Relaxed structures: amorphous Si26Ge5Se56S13

A learned potential made each cell by melting and quenching, and DFT then relaxed it at 0 K.

A cell of the glass, with its volume free (5 Ge, 13 S, 56 Se and 26 Si atoms), relaxed in r2SCAN+rVV10:
100
Lattice="14.6197 0 0 0 14.6197 0 0 0 14.6197" pbc="T T T"
Se 5.451 9.936 0.215
Si 1.083 0.958 0.378
Se 10.932 14.194 0.452
Se 3.732 5.966 0.825
Se 8.29 2.523 0.883
Se 13.04 10.899 0.853
Se 9.101 11.221 0.855
Se 0.425 3.005 1.209
Si 3.564 10.502 1.317
Si 9.625 13.237 2.024
Se 2.186 8.799 2.059
Se 1.686 14.524 2.334
Se 4.268 2.43 2.425
S 7.828 14.208 2.535
Ge 4.528 4.763 2.692
S 6.728 5.293 2.756
Ge 1.943 2.198 2.857
Si 8.021 3.618 2.883
Si 9.376 10.562 3.139
Se 14.529 5.611 3.187
S 3.906 11.448 3.22
Se 10.006 4.647 3.434
Se 10.82 12.228 3.711
S 9.899 8.617 3.751
Si 2.404 10.105 3.909
Se 7.27 10.738 3.901
Se 13.913 7.689 4.091
Si 8.449 0.562 4.39
Se 10.665 1.016 4.387
S 7.285 2.348 4.467
Se 0.511 11.274 4.469
Se 3.57 5.753 4.638
Si 1.431 4.948 4.783
S 1.393 2.811 4.919
Si 8.137 8.933 5.008
Si 10.591 3.202 5.087
Se 6.489 7.432 5.326
Se 12.747 3.506 5.707
Se 2.873 9.023 5.867
Se 7.913 13.625 5.952
Se 2.836 14.357 6.034
Ge 13.647 7.111 6.379
Se 4.589 1.196 6.481
Se 13.344 13.092 6.526
Ge 0.98 10.266 6.561
S 9.59 3.64 6.938
Se 0.808 5.602 6.901
S 8.774 9.196 7.011
Se 11.484 6.62 7.309
Si 11.552 4.357 7.45
Si 7.12 7.913 7.475
Se 13.766 9.152 7.546
Se 1.509 0.624 7.88
Si 8.708 14.35 7.99
Se 10.781 0.647 8.182
Si 0.318 13.33 8.172
Se 10.626 11.54 8.321
Se 1.747 11.583 8.345
Si 11.975 13.361 8.323
Ge 5.32 0.39 8.607
Se 7.525 6.027 8.636
S 5.781 8.912 8.818
Se 7.478 1.396 8.853
S 12.543 3.551 9.179
Se 5.072 12.71 9.166
Se 8.637 12.438 9.261
Si 6.102 7.186 10.024
Se 13.548 13.476 10
Se 13.925 6.672 10.31
Se 0.385 1.69 10.514
Se 4.316 1.25 10.587
Se 4.24 5.982 10.559
Se 1.674 3.67 10.667
Si 11.54 3.836 11.062
Si 4.204 13.621 11.085
Se 10.129 5.623 11.235
Se 3.919 10.22 11.316
S 2.106 13.121 11.368
Se 10.127 2.128 11.631
Se 6.83 3.552 11.556
Si 0.142 5.035 11.694
Se 0.263 9.988 12.131
Si 1.358 0.344 12.156
Si 5.721 5.472 12.227
Se 6.986 7.373 12.15
Si 8.934 3.967 12.287
Si 14.261 7.792 12.26
Se 11.322 11.429 12.43
Se 13.115 3.839 12.72
Se 5.452 13.185 12.93
Si 4.314 11.182 13.219
Se 1.108 6.381 13.28
Si 12.958 10.032 13.32
S 12.419 7.99 13.372
Se 2.794 1.403 13.543
Se 14.287 14.429 13.649
Se 4.923 4.436 14.054
Se 9.187 4.509 14.487
S 2.594 11.686 14.49
Si 11.276 11.972 14.6

A cell of the glass, with its volume free (5 Ge, 13 S, 56 Se and 26 Si atoms), relaxed in r2SCAN+rVV10:
100
Lattice="14.4813 0 0 0 14.4813 0 0 0 14.4813" pbc="T T T"
S 4.944 12.619 0.033
Si 10.701 1.126 0.315
Si 2.845 12.622 0.304
Se 12.507 14.191 0.338
Se 13.218 7.142 0.442
Si 4.298 6.749 0.779
Si 12.08 9.082 0.826
Si 4.086 3.877 0.856
Se 9.791 8.897 0.901
Se 2.024 10.598 0.988
Si 2.41 1.587 1.148
Se 11.646 3.05 1.098
Si 13.389 1.606 1.237
Se 8.794 0.568 1.473
Se 5.824 5.196 1.529
Si 3.876 9.424 1.631
Se 1.986 13.956 1.96
S 3.01 7.582 2.268
Se 2.961 3.171 2.718
Se 12.878 10.184 2.678
Se 5.349 10.361 3.123
Se 14.146 1.574 3.4
Se 11.246 6.748 3.459
S 11.345 13.603 3.529
Se 4.87 14.42 3.508
Si 9.584 0.312 3.615
Si 12 8.782 4.212
Se 7.251 2.384 4.545
Si 12.927 0.041 4.575
Se 8.282 13.273 4.724
Se 9.588 2.214 4.89
Si 6.57 0.229 4.979
Se 0.814 4.683 5.028
Si 4.346 10.308 5.184
Se 7.599 7.398 5.288
S 10.429 9.75 5.297
Se 14.028 12.662 5.348
Se 3.157 8.35 5.435
Si 12.242 6.44 5.512
S 13.549 8.11 5.543
Si 3.872 13.958 5.501
Se 2.799 11.941 5.585
Se 2.133 0.962 5.723
Se 13.139 4.412 5.9
Si 9.508 8.111 6.346
Se 12.444 1.067 6.545
Se 6.025 10.652 6.683
S 5.545 14.256 6.809
Se 4.102 3.919 6.86
S 10.751 6.512 7.033
Si 6.747 8.527 7.083
Ge 1.87 4.61 7.175
Si 13.238 13.547 7.3
Si 3.273 8.039 7.691
Se 11.61 12.041 7.896
Ge 1.693 1.11 8.05
Se 8.634 8.892 8.307
Se 1.629 6.642 8.415
Se 5.313 7.315 8.391
Se 0.627 3.167 8.598
Se 0.65 10.12 8.664
Si 4.372 2.946 8.912
Se 2.964 9.933 8.944
Se 0.309 13.855 8.967
S 6.49 2.911 9.114
S 3.564 0.984 9.262
S 10.542 0.779 9.409
Si 10.633 13.149 9.643
Se 8.423 12.464 9.728
Se 10.124 4.222 10.184
Se 3.813 4.307 10.674
Si 6.063 4.171 10.809
S 7.126 6.03 10.893
Se 14.467 10.257 10.931
Se 12.026 7.695 11.014
Si 11.565 0.769 11.321
Se 13.451 1.87 11.346
Se 2.933 12.276 11.372
S 6.059 10.718 11.534
Se 11.923 12.973 11.481
Ge 11.5 5.457 11.636
Se 6.463 14.417 11.608
S 9.289 9.482 11.718
Si 8.107 11.258 11.673
Si 8.589 4.765 11.833
Se 13.723 4.771 12.12
Se 1.125 8.617 12.108
Ge 5.133 12.668 12.231
Se 7.079 3.207 12.613
Ge 13.738 7.178 12.569
Se 9.837 1.351 12.711
Se 1.737 13.485 12.988
Se 9.924 5.591 13.447
Si 10.004 10.275 13.577
Se 12.287 10.589 13.625
Se 8.75 12.182 13.649
Se 3.024 5.392 13.957
Se 4.25 1.859 14.267
Se 0.631 2.378 14.439
Se 5.192 8.648 14.389

A cell of the glass, with its volume free (5 Ge, 13 S, 56 Se and 26 Si atoms), relaxed in r2SCAN+rVV10:
100
Lattice="14.5925 0 0 0 14.5925 0 0 0 14.5925" pbc="T T T"
Si 6.923 7.188 0.018
Si 12.724 10.239 0.066
Se 1.945 2.359 0.71
Se 11.732 4.53 0.791
Se 0.396 5.611 0.815
Si 9.972 3.074 1.083
Se 12.61 12.143 1.121
Se 8.593 9.788 1.256
S 7.952 0.404 1.437
Se 12.232 8.436 1.42
Si 6.597 13.349 1.442
Se 5.314 3.152 1.486
Se 2.896 7.777 1.538
Se 11.166 1.166 1.631
Si 12.809 2.708 1.579
Se 4.392 14.021 1.59
Si 1.141 3.942 2.219
Se 6.595 6.771 2.234
Se 0.676 7.402 2.304
S 4.945 10.327 2.524
Si 6.772 4.537 2.609
Se 1.311 10.659 2.645
Ge 10.293 8.964 2.679
Se 8.847 3.633 2.976
Si 3.149 9.402 3.134
Se 7.62 12.26 3.225
Se 14.041 2.988 3.442
Se 1.431 14.3 3.471
Si 4.439 3.355 3.584
Se 2.612 4.733 3.732
Si 3.714 14.435 3.72
Se 10.194 6.902 3.88
Si 5.834 11.244 4.234
Si 1.201 12.206 4.33
S 5.949 4.477 4.587
Se 10.347 10.37 4.584
S 4.202 1.631 4.793
Se 11.055 13.794 4.782
Se 7.629 0.907 5.035
Se 13.697 11.699 5.026
Se 3.144 8.216 5.085
Si 4.518 12.874 5.294
Si 10.51 8.344 5.62
S 6.556 9.78 5.617
Si 9.651 0.502 6.029
Se 2.641 11.799 6.038
Se 10.878 2.407 6.24
Si 12.84 13.504 6.169
S 14.216 0.515 6.473
Si 4.798 8.898 6.5
Se 9.112 3.895 6.666
Se 12.462 8.346 6.835
Si 6.933 0.32 7.119
Se 9.016 7.765 7.236
S 5.233 13.594 7.197
Se 5.419 6.911 7.434
Se 8.906 14.11 7.968
S 12.349 13.104 8.213
Se 2.435 2.395 8.367
Si 10.969 7.625 8.403
Se 4.087 9.988 8.396
Se 6.238 2.044 8.481
Si 14.049 14.393 8.493
Si 8.224 3.171 8.659
Se 11.768 5.559 8.89
Se 1.361 13.208 8.9
Si 5.027 8.133 9.328
Se 7.76 5.217 9.588
S 10.47 8.875 10.047
Se 13.618 1.353 10.084
Se 9.864 2.422 10.076
Ge 1.35 1.978 10.281
Ge 10.014 4.802 10.293
Se 14.18 9.366 10.281
Se 6.491 12.608 10.543
Se 6.849 8.598 10.618
Se 3.719 7.023 10.86
Si 1.397 13.244 11.181
Ge 12.192 8.814 11.458
Se 1.235 3.967 11.703
S 2.449 11.461 11.74
Se 2.412 0.527 11.928
Si 5.574 7.435 12.105
Ge 0.356 10.714 12.078
Se 13.909 12.857 12.073
Se 10.251 5.841 12.438
Si 7.054 13.501 12.426
Se 12.438 6.647 12.485
Se 13.883 3.649 12.831
Se 9.297 14.04 12.781
S 6.232 0.869 12.946
S 11.481 10.391 12.904
Se 6.563 5.571 13.04
S 8.818 2.964 13.906
Si 8.079 0.948 13.955
Se 5.284 8.678 14
Se 0.208 9.417 14.025
Se 8.976 8.112 14.206
Se 6.455 12.058 14.163
Se 14.39 1.818 14.509

A cell of the glass, with its volume free (5 Ge, 13 S, 56 Se and 26 Si atoms), relaxed in r2SCAN+rVV10:
100
Lattice="14.4631 0 0 0 14.4631 0 0 0 14.4631" pbc="T T T"
Se 10.336 3.091 0.079
Se 8.277 11.066 0.163
Si 1.817 13.601 0.349
Se 0.419 4.227 0.674
Si 11.084 7.922 0.673
Se 0.141 0.615 0.817
Si 9.033 1.356 0.874
Se 0.978 11.545 0.878
Se 10.565 14.135 0.972
Se 2.666 8.369 1.14
Si 4.908 7.932 1.433
Se 13.026 7.225 1.499
Se 9.711 4.822 1.589
Si 9.272 12.315 1.614
Se 2.304 3.464 1.841
Se 3.445 14.286 1.794
Se 9.403 8.177 2.248
Si 1.757 1.278 2.284
Se 4.814 6.001 2.649
Se 10.839 11.086 2.812
S 8.389 1.862 2.855
Se 5.813 9.391 2.939
Se 7.477 12.838 2.95
Se 12.129 2.475 3.236
Si 9.973 3.253 3.222
S 13.426 13.299 3.607
Si 5.525 7.51 4.2
Se 10.695 7.677 4.156
Se 1.244 1.375 4.547
Si 11.728 12.349 4.46
Se 5.142 14.379 4.631
Se 1.893 12.03 4.905
Ge 8.315 13.296 5.129
Si 0.439 13.767 5.057
Si 12.049 3.673 5.165
S 13.196 5.489 5.177
Se 9.802 4.024 5.35
Se 7.417 6.776 5.251
Se 10.517 14.035 5.417
Se 8.286 10.446 5.465
Si 10.411 9.451 5.593
Ge 3.777 13.065 5.848
S 4.217 7.77 5.865
Se 12.234 10.768 6.014
Se 7.004 0.199 6.568
Se 1.897 4.422 6.559
Si 14.097 4.512 6.841
S 12.918 2.729 6.859
Si 5.915 7.007 6.932
S 14.001 13.898 7.018
S 4.644 11.491 7.229
Se 7.166 3.594 7.693
Se 10.139 8.431 7.664
Si 8.247 9.695 7.692
Se 3.245 0.123 7.84
Se 5.245 4.975 7.762
Se 8.74 0.712 8.472
Se 6.48 8.543 8.543
Si 1.093 13.93 8.464
Si 1.771 5.168 8.715
Se 8.162 11.688 8.799
Si 3.649 12.439 8.837
Se 13.988 5.452 8.907
S 1.585 11.977 9.197
S 2.799 6.964 9.305
Ge 7.546 2.323 9.698
Se 11.805 11.389 9.66
S 0.836 1.069 9.826
S 11.796 0.671 9.897
Se 2.804 3.623 10.058
Si 9.677 11.24 10.435
Se 5.023 12.206 10.605
Se 12.441 8.038 10.687
Ge 3.807 5.622 10.808
Si 11.618 13.268 10.939
Se 6.151 5.822 10.986
Si 13.558 0.847 11.071
Se 5.69 1.758 11.117
S 9.077 9.348 11.218
Se 8.908 3.142 11.493
Se 9.607 12.947 11.931
Se 13.271 2.865 12.087
Se 2.215 10.096 12.136
Se 13.628 6.722 12.247
Si 10.807 8.53 12.164
Si 3.526 11.962 12.337
Se 13.479 13.37 12.258
Se 2.476 13.96 12.637
Si 7.104 2.51 12.762
Se 0.9 3.696 12.866
Se 3.264 5.966 13.075
Si 5.566 5.867 13.195
Se 10.047 6.795 13.408
Se 11.729 9.819 13.879
Ge 14.044 8.469 13.993
S 7.409 0.803 14.051
Se 6.323 7.831 14.122
Se 6.317 4.012 14.318
Se 4.639 11.426 14.275
Si 2.64 10.286 14.386

A cell of the glass, with its volume free (5 Ge, 13 S, 56 Se and 26 Si atoms), relaxed in r2SCAN+rVV10:
100
Lattice="14.4816 0 0 0 14.4816 0 0 0 14.4816" pbc="T T T"
Se 3.966 6.504 0.117
Se 5.603 2.341 0.205
Si 5.984 0.07 0.374
Se 7.097 8.21 0.732
S 3.734 9.798 0.93
Se 11.291 13.61 1.087
Si 4.924 8.088 1.441
Se 0.708 13.22 1.354
S 2.095 2.24 1.496
Se 9.86 10.387 1.475
Se 7.912 14.318 1.614
Se 4.309 13.946 1.773
Si 4.156 1.758 1.859
Se 10.476 3.2 2.16
Se 11.296 7.142 2.289
Si 13.186 13.642 2.353
S 7.148 5.189 2.49
Ge 7.899 9.551 2.523
Si 1.18 0.634 2.571
Si 10.625 12.137 2.709
Se 6.171 11.133 2.894
Se 13.58 1.294 3.106
Si 11.47 5.005 3.116
Se 13.761 4.853 3.204
S 0.476 8.637 3.212
Si 7.353 12.982 3.399
Ge 13.311 7.154 3.558
Se 4.666 7.718 3.647
Se 4.491 2.878 3.837
Se 12.607 11.988 3.848
Si 6.553 3.835 4.025
Si 6.669 6.667 3.99
S 9.278 12.655 4.281
Si 9.866 2.894 4.365
Se 2.419 14.342 4.366
Se 8.292 8.194 4.458
S 7.849 2.233 4.55
Se 10.349 4.967 5.164
Se 6.226 13.895 5.276
Se 10.971 1.177 5.381
Ge 0.392 8.9 5.449
Se 6.31 5.295 5.767
Se 2.023 3.446 5.865
Se 12.942 7.647 5.873
Si 1.986 1.196 6.222
Se 0.007 0.099 6.361
S 2.351 8.228 6.373
Se 5.918 12.05 6.641
Se 0.249 10.947 6.659
Se 13.043 4.218 6.82
Se 3.442 11.881 6.768
Si 11.876 2.252 7.209
Si 2.125 9.978 7.539
Se 3.646 0.874 7.759
Se 0.671 3.863 7.765
Se 13.163 0.669 8.228
Se 10.196 3.087 8.527
S 7.962 5.995 8.662
Se 4.996 7.751 8.695
Se 9.818 13.718 8.701
Si 3.17 13.334 8.763
S 5.045 4.086 9.007
Se 7.069 1.046 9.429
Se 11.488 10.711 9.539
S 1.271 13.149 9.52
Si 9.325 1.28 9.603
Si 6.05 5.873 9.563
Se 11.033 6.785 9.574
Se 1.981 9.772 9.77
Se 4.961 12.668 9.995
Si 8.915 6.865 10.353
Si 3.561 8.214 10.387
Se 6.21 2.928 10.539
Se 14.068 6.722 10.535
Si 10.802 12.68 10.484
Se 13.378 2.788 10.628
Se 8.187 8.993 10.721
S 2.888 6.275 11.033
Si 10.166 9.974 11.256
Se 12.705 13.593 11.391
Si 12.057 6.979 11.585
Se 3.334 1.134 11.685
Se 9.844 1.458 11.836
Si 12.141 1.272 11.863
Se 6.231 6.018 11.864
Ge 1.364 14.108 11.871
Si 4.251 13.606 12.021
Se 4.59 9.318 12.09
Se 8.549 5.522 12.153
Si 1.11 6.588 12.187
Se 9.433 11.935 12.16
Ge 13.392 3.845 12.742
Se 11.437 8.819 12.791
S 2.737 12.469 12.902
S 6.205 13.522 13.026
Se 11.65 5.415 13.182
Se 1.044 8.571 13.315
Se 0.983 4.726 13.507
Si 3.273 8.534 13.765
Se 12.795 1.895 13.972

A cell of the glass, with its volume free (5 Ge, 13 S, 56 Se and 26 Si atoms), relaxed in r2SCAN+rVV10:
100
Lattice="14.5556 0 0 0 14.5556 0 0 0 14.5556" pbc="T T T"
Se 5.132 0.245 -0.001
Se 7.505 8.426 0.013
Se 0.135 13.282 0.029
Se 1.839 4.441 0.392
S 3.204 11.763 0.385
Se 8.884 4.17 0.464
Se 3.465 8.226 0.514
S 14.197 7.386 0.759
Si 14.318 5.259 0.927
Se 8.249 0.477 1.088
Si 9.647 13.21 1.237
S 6.417 11.663 1.479
Se 11.824 13.717 1.632
S 5.479 5.593 1.698
Ge 1.489 8.109 1.824
S 11.748 9.935 1.835
S 11.133 6.364 2.265
Si 4.298 7.233 2.399
S 0.856 10.159 2.442
Si 9.782 4.712 2.537
Si 11.431 11.802 2.861
Se 2.926 2.078 3.05
S 10.613 2.858 3.098
Se 14.147 4.501 3.099
Se 9.199 12.147 3.223
Ge 13.403 9.711 3.302
S 6.445 2.644 3.379
Si 6.305 4.763 3.502
Se 2.366 6.705 3.523
Se 4.735 13.42 3.602
Si 12.56 5.98 3.8
Se 5.596 8.565 3.757
Se 8.303 5.738 3.979
Si 3.245 0.343 4.498
Si 4.588 2.773 4.467
Se 3.679 9.705 4.627
Se 12.827 11.603 4.634
Se 13.434 7.858 4.775
Se 1.232 13.849 4.808
Si 11.287 3.196 5.086
Se 4.785 4.923 5.215
Ge 4.649 11.77 5.329
Se 13.063 1.82 5.352
S 11.649 5.235 5.585
Se 6.94 11.406 5.859
S 4.252 1.417 6.076
Se 9.792 2.442 6.634
Si 1.556 13.361 7.006
Si 11.691 1.283 7.106
Se 11.223 13.606 7.111
Se 3.672 12.595 7.371
Se 5.584 8.019 7.457
Se 9.187 9.562 7.592
Si 6.887 9.902 7.585
Se 0.091 11.725 7.668
Se 1.431 0.71 8.303
Se 14.256 5.886 8.382
Si 12.951 13.025 8.494
Se 8.902 6.181 8.786
Se 3.075 5.514 8.883
Se 12.487 2.1 9.077
Si 13.971 0.396 9.334
Se 2.48 9.424 9.295
Si 9.635 8.248 9.416
Si 4.736 8.928 9.381
Se 5.973 10.854 9.429
Se 12.245 5.859 9.567
Se 6.093 4.211 9.721
Se 11.904 8.206 9.755
Si 1.133 5.517 10.1
Se 11.989 11.805 10.174
Si 8.064 4.986 10.534
Si 4.542 5.61 10.629
Se 9.241 3.01 10.7
Se 0.867 3.546 11.217
Se 8.633 9.306 11.164
Se 5.136 7.715 11.27
Se 2.572 12.454 11.418
Se 2.303 10.043 11.531
Se 14.316 0.199 11.57
Se 1.146 6.899 11.933
Si 12.648 13.22 11.86
Se 10.672 14.35 12.044
Se 7.836 2.021 12.353
S 7.788 5.907 12.425
S 4.074 4.655 12.494
Se 6.106 11.654 12.637
Si 1.961 4.901 12.725
Si 8.847 7.758 12.82
Ge 10.919 5.115 12.999
Se 13.412 11.713 13.39
Se 11.376 1.558 13.531
Se 10.981 7.492 13.48
Si 2.19 13.028 13.588
Se 2.89 0.623 13.828
Se 12.928 4.209 14.072
Se 9.722 11.649 14.109
Si 9.231 1.978 14.195
Ge 7.54 10.78 14.308
Si 5.153 12.486 14.525
